Relaxed surfaces of La2PdNi (Amm2)

Miller indices refer to the conventional cell with roughly a = 4.5 Å, b = 3.9 Å, c = 10.9 Å. A slab's termination, or an adsorbate's site, needn't be the most stable one. Unless it was free, the lattice is the bulk crystal's, which may come from another functional.

A (001) slab (4 La, 2 Ni and 2 Pd atoms), relaxed in PBE with the first 4 atoms held:
8
Lattice="3.9457 0 0 0 4.5435 0 0 0 24.1001" pbc="T T F"
La 0 0 6.583
Ni 1.973 2.272 7.328
Pd 1.973 0 8.941
La 0 2.272 9.543
La 1.973 0 12.071
Ni 0 2.272 12.707
Pd 0 0 14.388
La 1.973 2.272 14.992

A (001) slab with N added as an adsorbate (8 La, 1 N, 4 Ni and 4 Pd atoms), relaxed in PBE with the first 8 atoms held:
17
Lattice="3.9457 4.5435 0 -3.9457 4.5435 0 0 0 24.1001" pbc="T T F"
La -1.973 2.272 6.646
La 1.973 2.272 6.646
Pd 0 0 7.244
Pd 0 4.543 7.244
Ni 0 2.272 8.984
Ni 0 6.815 8.984
La -1.973 4.543 9.543
La 1.973 4.543 9.543
La 0 2.271 12.107
La 0 6.815 12.121
Pd -1.973 4.543 12.721
Pd 1.973 4.543 12.721
Ni -1.915 6.815 14.308
Ni 1.915 6.815 14.308
N 0 6.815 14.735
La 0 4.546 15.167
La 0 9.084 15.168

A (001) slab with N added as an adsorbate (8 La, 1 N, 4 Ni and 4 Pd atoms), relaxed in PBE with the first 8 atoms held:
17
Lattice="3.9457 4.5435 0 -3.9457 4.5435 0 0 0 24.1001" pbc="T T F"
La -1.973 2.272 6.646
La 1.973 2.272 6.646
Pd 0 0 7.244
Pd 0 4.543 7.244
Ni 0 2.272 8.984
Ni 0 6.815 8.984
La -1.973 4.543 9.543
La 1.973 4.543 9.543
La 0.007 2.263 12.054
La -0.007 6.807 12.054
Pd 1.973 4.538 12.621
Pd -1.973 4.549 12.714
Ni -1.973 2.301 14.153
Ni -1.973 6.675 14.21
La 0.107 4.58 15.209
La 3.839 4.58 15.209
N 1.973 3.371 15.529
